Relaxed structures: amorphous Ge20Sb15Se60S5

A learned potential made each cell by melting and quenching, and DFT then relaxed it at 0 K.

A cell of the glass, with its volume free (Ge20S5Sb14Se59), relaxed in r2SCAN+rVV10:
98
Lattice="14.2843 0 0 0 14.2843 0 0 0 14.2843" pbc="T T T"
Ge 0.167 12.664 0.209
Sb 3.459 6.122 0.352
Se 0.326 10.315 0.591
S 2.092 13.689 0.587
Se 10.948 7.125 0.832
Ge 5.908 0.687 1.029
Se 5.752 5.13 1.095
Se 3.863 1.849 1.157
Se 5.662 12.63 1.257
Se 12.673 13.793 1.345
Se 3.7 8.475 1.427
Se 9.094 14.1 1.665
Sb 12.964 5.736 1.778
Se 7.519 8.54 2.218
Sb 3.241 12.193 2.211
Ge 4.394 3.764 2.47
Se 2.364 4.972 2.537
Se 7.59 1.372 2.593
Ge 9.306 6.962 2.555
Se 11.203 10.74 2.787
Se 8.434 4.781 2.938
Se 11.451 2.4 3.013
Se 13.973 7.811 3.017
Ge 12.809 12.417 3.255
Se 0.679 11.61 3.746
Se 0.799 1.539 3.987
Ge 12.078 8.896 3.988
Se 3.675 13.766 4.191
Se 5.181 2.904 4.52
Ge 12.862 1.517 4.642
Sb 10.235 4.018 4.675
Se 5.104 6.766 4.69
Se 10.237 7.559 4.651
Se 2.089 8.254 5.234
S 5.074 10.278 5.34
Se 12.263 13.564 5.296
Sb 1.391 13.645 5.38
Sb 9.005 13.972 5.55
Se 13.389 5.894 5.83
Ge 4.736 4.784 5.945
Se 6.436 13.955 5.889
Se 12.823 9.778 6.047
Se 8.496 10.734 6.042
Se 9.031 2.295 6.19
Ge 0.093 7.995 6.486
Ge 6.431 11.689 6.517
Ge 3.48 9.497 6.737
Sb 6.425 7.443 6.83
Se 12.393 2.327 7.014
Se 2.664 4.379 6.991
S 6.339 5.039 7.495
Se 2.15 11.258 7.621
Se 3.672 0.572 7.687
Se 0.468 2.378 7.657
Se 9.995 5.167 7.871
Sb 10.435 11.38 8.004
Sb 12.611 4.872 8.094
Se 9.764 13.87 8.065
Se 4.426 8.155 8.421
Ge 3.84 12.636 8.605
Se 11.047 8.27 8.675
S 5.829 11.677 8.698
Se 0.54 8.052 8.796
Se 13.038 11.691 9.114
Ge 12.977 9.409 9.516
Se 0.287 1.051 9.643
Sb 3.52 4.829 9.659
Ge 2.667 0.902 9.842
S 7.76 7.45 9.79
Ge 9.808 4.288 10.06
Se 8.753 10.829 10.074
Se 10.875 2.159 10.285
Se 1.095 5.251 10.663
Se 3.223 13.099 10.842
Se 7.62 3.918 10.881
Sb 9.695 8.49 10.931
Se 3.77 2.557 11.087
Ge 6.959 6.146 11.428
Se 11.388 5.458 11.479
Se 2.335 9.305 11.737
Se 4.684 6.344 11.834
Se 12.868 8.866 11.821
Se 14.006 12.626 12.16
Ge 11.582 3.209 12.319
Sb 8.17 12.098 12.398
Se 10.29 13.656 12.392
Ge 0.315 10.329 12.499
Se 5.993 9.62 12.636
Sb 1.264 4.16 13.003
Se 6.852 1.055 13.139
Se 13.593 2.411 13.246
Se 8.257 6.589 13.372
Ge 9.137 0.867 13.81
Sb 3.681 10.208 13.807
Se 9.43 10.35 13.837
Se 14.224 6.305 13.871
Se 9.966 3.083 14.063
Ge 7.64 8.779 14.139

A cell of the glass, with its volume free (Ge20S5Sb16Se61), relaxed in r2SCAN+rVV10:
102
Lattice="14.6547 0 0 0 14.6547 0 0 0 14.6547" pbc="T T T"
Ge 8.074 12.981 0.252
Se 6.641 0.206 0.439
Sb 14.314 10.548 0.578
Se 10.06 5.125 0.72
Se 13.587 6.356 0.702
S 1.147 0.826 0.849
Se 7.071 10.951 0.787
Se 6.453 3.94 0.996
Sb 3.643 10.526 0.952
S 7.49 7.614 1.587
Se 1.706 9.1 1.726
Ge 10.29 0.653 1.841
Ge 11.514 6.647 1.825
Se 9.888 12.966 1.776
Ge 8.014 5.475 1.864
Se 11.195 9.031 1.865
Se 3.96 12.954 1.946
Se 12.514 1.013 2.608
Sb 1.834 14.158 2.824
Se 4.194 5.938 3.234
Ge 6.918 11.342 3.182
S 8.914 1.691 3.259
Se 3.338 1.434 3.534
Sb 5.693 3.775 3.501
Se 4.975 9.947 3.493
Se 12.972 11.75 3.497
Se 11.548 5.386 3.828
Ge 12.411 9.485 3.877
Sb 6.853 8.017 3.955
Se 6.503 13.549 3.974
Se 7.953 4.968 4.204
S 14.135 8.062 4.248
Se 8.483 10.123 4.384
Se 0.455 3.593 4.544
Ge 8.471 0.063 4.734
Se 1.863 11.527 4.772
Ge 12.106 0.714 4.94
Ge 12.498 6.921 5.341
Ge 14.311 12.186 5.433
Se 10.489 13.684 5.463
Sb 3.19 6.05 5.628
Se 11.118 8.811 5.756
Sb 2.092 2.084 5.929
S 11.68 2.63 6.038
Se 14.084 14.513 5.983
Se 7.656 1.458 6.47
Ge 13.702 3.595 6.456
Se 4.034 3.802 6.511
Se 2.686 10.564 6.736
Se 5.074 7.616 6.761
Se 13.021 5.766 7.311
Se 8.975 6.845 7.284
Se 4.934 13.51 7.282
Sb 0.649 9.113 7.447
Se 13.599 11.078 7.353
Se 8.62 12.335 7.632
Se 0.297 2.714 8.15
Ge 6.774 6.582 8.088
Sb 9.274 4.366 8.161
Se 7.098 10.672 8.333
Sb 7.134 14.392 8.353
Se 6.684 4.276 8.526
Se 1.529 13.801 8.639
Ge 3.773 14.209 9.202
Se 11.588 0.999 9.607
Se 4.28 1.883 9.563
Se 3.251 6.689 9.562
Sb 3.928 9.165 9.741
Se 10.582 9.511 9.715
Se 1.215 9.673 9.936
Ge 8.248 9.5 10.053
Sb 12.187 3.444 10.237
Se 6.74 7.638 10.229
Se 12.994 12.304 10.434
Se 9.871 4.597 10.668
Sb 0.898 12.465 10.803
Se 1.757 3.7 10.995
Se 4.784 13.414 11.249
Se 13.824 6.272 11.435
Ge 5.132 1.114 11.643
Se 7.297 2.162 11.681
Sb 12.363 14.473 11.815
Se 0.36 0.336 12.032
Sb 2.706 6.908 12.121
Se 4.025 9.167 12.333
Se 8.076 10.073 12.33
Sb 10.734 10.136 12.265
Ge 0.029 4.322 12.502
Se 8.753 13.333 12.642
Se 12.73 3.019 12.784
Se 4.707 5.374 12.838
Se 14.009 9.424 12.885
Ge 3.072 3.7 13.01
Se 10.56 7.705 13.181
Ge 12.89 7.393 13.33
Ge 8.195 0.869 13.437
Se 3.854 1.551 13.597
Se 1.575 11.893 14.015
Ge 0.267 13.942 14.202
Se 10.12 1.862 14.436
Se 1.314 4.378 14.498
Se 12.834 13.081 14.642

A cell of the glass, with its volume free (Ge20S5Sb14Se59), relaxed in r2SCAN+rVV10:
98
Lattice="14.411 0 0 0 14.411 0 0 0 14.411" pbc="T T T"
Se 12.841 12.192 0.295
Sb 11.099 4.515 0.591
Ge 12.239 9.914 0.602
Se 12.345 2.143 0.742
Se 9.922 9.907 1.065
Se 4.08 2.247 1.171
S 13.034 5.971 1.219
Se 4.753 7.912 1.16
Ge 0.598 11.937 1.169
Se 6.769 5.059 1.391
Se 1.594 14.013 1.624
Se 9.82 13.629 1.754
Sb 2.735 9.355 2.035
Sb 6.528 2.563 2.1
Ge 10.996 1.254 2.398
Se 13.491 8.946 2.412
Se 4.313 11.269 2.817
Se 10.008 6.482 2.946
S 9.544 2.761 3.123
Ge 3.075 3.087 3.154
Se 0.726 3.274 3.307
Se 3.762 5.369 3.297
Se 0.123 10.888 3.303
Ge 7.803 5.906 3.355
Sb 2.624 12.924 3.823
Se 7.508 11.227 3.921
Ge 9.14 12.893 4.071
Sb 1.423 6.001 4.249
Se 4.749 14.38 4.236
Se 12.1 0.626 4.39
Se 6.544 7.671 4.383
Sb 9.502 9.601 4.435
Se 11.125 11.704 4.446
Se 12.198 4.414 4.824
S 7.51 4.356 4.988
Se 3.912 1.965 5.117
Se 2.997 8.056 5.268
Sb 10.142 2.062 5.441
Se 8.317 0.143 5.474
Sb 10.37 6.029 5.896
Sb 5.678 5.76 6.004
Se 12.373 7.68 6.097
Sb 14.137 3.212 6.215
Se 1.081 9.105 6.218
Se 1.466 5.052 6.648
Se 9.147 9.65 7.048
Se 12.932 11.182 7.365
Se 2.141 12.444 7.443
Se 6.013 12.698 7.431
Ge 11.416 9.303 7.493
Se 6.866 2.759 7.729
Se 7.081 6.769 8.014
Ge 2.093 10.141 8.079
Se 4.233 9.175 8.301
Se 10.298 4.769 8.355
Se 3.405 1.111 8.526
Se 13.784 0.203 8.567
Ge 4.027 13.273 8.629
Se 13.402 4.028 8.729
Ge 7.98 4.673 8.674
Se 9.718 12.458 8.97
Se 3.993 4.708 9.089
Ge 7.391 12.325 9.312
Ge 12.497 2.031 9.45
Se 10.098 1.907 9.502
Ge 13.263 10.546 9.617
Sb 5.256 2.53 9.801
Se 11.628 8.844 9.819
Se 1.033 9.847 10.191
Se 7.209 10.127 10.213
Ge 4.849 10.188 10.358
Ge 9.512 14.225 10.57
Sb 5.429 6.071 10.787
Se 4.079 12.377 10.837
Ge 13.851 13.862 10.825
S 1.787 3.245 10.856
Se 7.118 14.174 10.857
Se 7.522 4.456 11.004
S 12.603 12.069 11.158
Se 12.808 1.447 11.832
Se 3.977 8.878 12.118
Se 1.393 14.025 12.167
Ge 0.788 1.919 12.302
Se 11.878 4.919 12.468
Ge 2.177 4.583 12.66
Se 1.14 6.724 12.683
Se 10.208 13.725 12.821
Se 4.495 4.83 12.992
Se 12.676 8.751 12.968
Se 7.657 7.684 13.094
Sb 8.9 10.017 13.068
Ge 13.319 6.487 13.48
Ge 5.742 8.933 13.737
Se 6.69 11.081 14.014
Sb 7.991 14.113 14.137
Se 7.768 2.245 14.181
Se 1.93 10.535 14.233
Se 1.04 3.172 14.259

A cell of the glass, with its volume free (Ge20S5Sb16Se61), relaxed in r2SCAN+rVV10:
102
Lattice="14.5824 0 0 0 14.5824 0 0 0 14.5824" pbc="T T T"
Se 1.452 10.576 0.146
Se 4.333 0.429 0.317
Se 13.229 7.958 0.323
Se 8.507 1.257 0.408
Se 7.622 4.87 0.384
Ge 10.878 7.894 0.633
Se 6.609 12.088 0.724
Se 10.289 10.187 0.859
Se 4.8 9.292 1.13
Sb 13.564 10.477 1.12
Se 14.478 4.189 1.28
Ge 13.683 1.95 1.392
Se 3.915 5.54 1.533
Se 0.782 0.312 1.597
Sb 6.78 2.689 1.744
Sb 2.782 1.963 1.794
Sb 2.747 7.884 2.013
Ge 5.107 13.464 1.955
Ge 8.503 5.473 2.457
Se 10.609 6.522 2.596
Sb 7.008 9.282 2.554
Sb 8.865 13.495 2.671
Se 3.221 12.263 2.811
Se 12.524 13.147 3.047
Se 12.024 2.286 3.136
Se 6.721 6.787 3.555
Se 6.571 14.454 3.565
Se 8.422 3.444 3.656
Se 0.273 6.578 3.689
S 9.302 11.28 3.821
Se 0.711 10.529 3.986
Se 3.651 1.267 4.18
Se 11.892 9.395 4.23
Ge 11.779 0.297 4.492
Se 3.482 8.221 4.511
Ge 13.184 11.375 4.508
Se 5.908 10.432 4.616
Se 3.593 4.463 4.748
Ge 3.016 13.64 4.737
Se 9.487 0.225 4.853
Ge 2.189 6.348 5.105
Se 0.232 3.373 5.156
Sb 13.955 8.358 5.445
S 0.924 14.03 5.408
Ge 8.011 10.942 5.585
Sb 12.362 3.336 5.982
Se 11.947 6.517 6.16
Sb 6.949 7.394 6.251
Se 4.69 13.331 6.4
Se 8.99 8.989 6.571
Se 12.6 0.759 6.65
S 5.872 2.392 6.687
Se 8.71 5.544 6.796
Se 12.908 11.805 6.848
Ge 4.179 3.84 6.984
Se 7.815 12.699 7.143
Ge 0.477 12.765 7.186
Ge 0.829 4.116 7.3
Se 1.6 6.393 7.4
Se 1.817 10.853 7.535
Se 9.469 2.268 7.734
Ge 3.901 11.822 8.034
Sb 7.282 3.797 8.069
Se 2.487 2.691 8.193
Se 5.127 9.779 8.179
Se 5.177 5.534 8.285
Ge 12.404 6.363 8.44
Se 13.341 3.922 8.516
Sb 9.38 11.574 8.891
S 0.468 14.114 8.979
Se 13.771 7.917 9.421
Se 10.817 13.63 9.627
Ge 9.556 1.037 9.773
Se 10.542 6.182 9.859
Se 3.981 12.98 10.104
Se 7.208 0.766 10.248
Ge 6.111 9.936 10.327
Ge 1.64 12.918 10.47
Se 6.838 3.047 10.569
Se 7.439 8.008 10.588
Se 7.473 11.889 10.673
Se 0.723 10.797 10.898
Se 11.232 10.081 11.302
Se 10.373 2.406 11.536
Sb 11.958 7.562 11.602
Sb 12.777 1.585 12.016
Se 13.434 4.143 12.01
Se 5.06 5.885 12.201
Se 4.729 9.922 12.22
S 1.426 13.853 12.482
Sb 6.349 8.012 13.044
Sb 9.262 10.353 12.994
Ge 0.471 11.862 13.018
Se 2.615 3.209 13.216
Se 9.747 7.076 13.342
Se 1.389 6.612 13.369
Se 9.722 12.968 13.375
Ge 0.558 4.393 13.59
Sb 7.355 13.977 13.569
Ge 3.417 5.42 13.799
Se 12.912 12.221 13.817
Se 11.95 1.45 14.466

A cell of the glass, with its volume free (Ge20S5Sb14Se59), relaxed in r2SCAN+rVV10:
98
Lattice="14.3161 0 0 0 14.3161 0 0 0 14.3161" pbc="T T T"
Se 4.901 12.119 0.048
Se 9.64 5.863 0.118
Sb 6.88 6 0.128
Se 0.966 6.386 0.237
Ge 3.92 14.292 0.247
Ge 0.193 4.124 0.303
Se 12.273 3.405 0.383
Se 7.415 3.36 0.561
Sb 2.467 11.231 0.563
Ge 5.15 2.795 0.727
Sb 11.178 7.951 0.913
Se 4.099 4.917 1.107
Se 3.471 8.623 1.686
Se 14.007 9.664 1.896
Se 7.855 12.694 1.859
Se 1.522 3.104 2.05
Sb 7.026 10.216 1.993
Se 4.647 1.059 2.257
Sb 10.329 12.017 2.298
S 6.946 6.703 2.511
Sb 0.586 7.301 2.637
Se 10.908 0.925 2.723
Se 0.346 1.14 2.656
Se 12.367 6.484 2.903
Se 9.367 9.489 2.887
S 2.583 12.017 2.916
Sb 11.979 3.57 2.989
Ge 5.279 5.379 3.181
Sb 8.143 2.425 3.27
Se 9.622 4.618 3.273
Ge 0.847 10.849 3.635
Ge 3.688 8.678 4
Se 13.5 12.546 4.075
Se 5.864 3.423 4.337
Se 3.718 6.376 4.706
Se 5.532 9.912 4.9
Ge 10.624 0.647 5.044
Ge 0.212 1.316 5.049
Se 1.696 9.335 5.249
Se 4.806 0.048 5.667
Se 1.757 3.136 5.713
Se 10.033 12.716 5.691
Se 8.797 1.887 5.803
Se 12.466 9.329 5.81
Se 7.012 6.291 5.893
Ge 12.176 11.703 5.88
S 1.391 13.99 6.02
Sb 9.404 7.279 6.064
Se 12.49 1.528 6.311
Ge 2.922 1.166 6.642
Ge 6.296 8.414 6.612
Se 13.621 6.122 6.789
Se 6.447 0.166 7.343
Se 8.334 9.333 7.361
Se 9.871 5.434 7.892
Sb 0.033 3.877 7.994
Se 4.387 8.029 8.021
Ge 13.126 9.743 8.096
Se 12.882 12.091 8.104
Se 3.767 11.788 8.216
Ge 11.946 6.334 8.471
Se 6.525 3.433 8.599
Se 0.988 9.143 8.835
Se 9.313 1.022 8.921
Se 3.25 1.447 8.933
Ge 4.727 13.874 8.883
Se 2.109 4.802 9.18
Se 11.477 8.518 9.324
S 7.465 6.993 9.988
Ge 5.538 8.066 10.077
Se 12.667 4.777 10.181
Ge 6.838 4.901 10.341
Se 1.351 13.082 10.255
Se 12.583 0.564 10.364
Ge 4.473 11.303 10.44
Se 6.499 10.151 10.526
Sb 7.487 1.733 10.578
Ge 1.063 10.779 10.59
Se 9.971 11.886 10.672
Ge 10.374 14.165 10.69
Se 5.28 13.425 11.147
Sb 0.674 5.72 11.168
Se 8.581 3.902 11.567
S 2.982 10.122 11.649
Se 4.807 4.906 11.673
Se 4.11 7.181 11.789
Se 13.451 10.716 11.911
Sb 10.151 6.918 12.039
Sb 13.817 13.348 12.115
Se 1.008 3.486 12.463
Se 9.326 0.584 12.69
Ge 8.917 12.337 12.932
Se 4.489 1.732 13.037
Se 12.507 7.309 12.963
Se 9.395 9.289 13.049
Se 7.202 9.018 13.869
Se 11.13 11.991 14.18
Se 1.638 13.84 14.291

A cell of the glass, with its volume free (Ge20S5Sb16Se61), relaxed in r2SCAN+rVV10:
102
Lattice="14.654 0 0 0 14.654 0 0 0 14.654" pbc="T T T"
Sb 5.807 0.686 0.128
Ge 11.657 14.529 0.113
Sb 14.245 12.09 0.202
S 11.778 12.32 0.258
Sb 1.416 5.699 0.454
Se 13.703 9.565 0.691
Sb 3.36 2.065 0.85
Se 13.667 0.605 1.09
Se 9.858 0.835 1.293
Se 9.177 5.412 1.261
Se 0.584 3.357 1.448
Se 13.552 6.48 1.42
Ge 6.656 8.559 1.544
Ge 8.383 13.613 1.53
Sb 6.32 4.582 1.685
Se 5.051 6.861 1.859
Se 5.646 10.676 1.981
Se 6.535 0.028 2.571
Se 2.285 8.606 2.654
Se 4.07 3.642 2.813
Ge 0.148 9.65 2.763
Ge 13.844 4.742 2.943
S 9.291 12.184 2.961
Sb 2.736 12.528 2.976
Se 12.118 3.082 3.23
Ge 8.964 6.351 3.291
Se 8.343 8.639 3.256
Se 2.004 0.332 3.589
Se 0.228 11.876 3.563
Se 7.059 4.952 4.242
Se 8.277 2.935 4.278
Se 13.437 8.442 4.361
Sb 7.481 12.077 4.64
Se 0.762 5.028 4.734
Ge 10.499 3.713 4.877
Sb 1.724 7.53 4.961
Se 10.471 6.077 5.131
Se 11.737 13.857 5.124
Se 3.891 12.375 5.344
Se 4.353 7.2 5.523
Ge 3.122 14.588 5.658
Se 5.041 1.266 5.912
Se 14.149 2.114 5.868
Sb 4.228 3.775 6.063
Se 9.255 10.8 6.088
Se 8.024 14.207 6.105
Ge 10.023 12.984 6.544
Ge 13.775 9.302 6.578
Ge 12.285 0.882 6.683
Se 0.071 11.482 6.708
Se 10.561 2.514 6.928
Se 11.592 9.001 7.405
Ge 0.915 1.969 7.742
Se 6.288 3.827 7.715
Se 1.901 14.451 7.715
Ge 4.542 7.893 7.781
Se 2.352 3.808 7.931
Se 12.767 5.318 7.979
Se 0.597 7.861 7.951
Se 3.761 10.178 8.141
Se 6.853 7.754 8.323
Se 10.79 12.884 8.757
Se 12.45 14.62 8.894
Ge 11.97 7.309 9.01
Se 0.061 11.455 9.051
Ge 6.024 5.634 9.162
Ge 1.565 9.641 9.178
Sb 5.792 14.652 9.244
Se 8.115 1.175 9.388
Se 3.752 6.391 9.443
Se 14.457 2.109 9.864
Se 9.887 6.957 10.061
Se 6.86 12.397 10.128
S 10.689 3.137 10.311
Sb 12.884 4.24 10.33
Sb 5.008 10.738 10.706
Se 13.167 8.154 10.86
Ge 7.188 2.513 11.119
Se 3.199 12.495 11.126
Se 7.047 4.917 11.165
Se 2.045 8.867 11.34
Se 5.104 1.399 11.422
Ge 10.941 8.355 11.711
Se 9.888 10.474 11.849
Sb 2.491 3.409 11.88
Se 11.759 0.438 12.44
Ge 1.845 10.985 12.432
S 14.418 11.759 12.392
Ge 10.631 2.569 12.479
Se 0.523 5.11 12.739
S 1.82 1.384 12.937
Se 8.368 2.329 13.166
Sb 13.993 2.421 13.795
Se 10.903 7.593 13.893
Se 7.284 8.544 13.933
Se 11.7 3.958 13.99
Se 3.911 4.178 14
Se 7.902 12.718 14.042
Sb 5.419 11.386 14.126
Sb 9.551 9.843 14.348
Se 2.708 10.363 14.491
Se 4.003 13.514 14.609
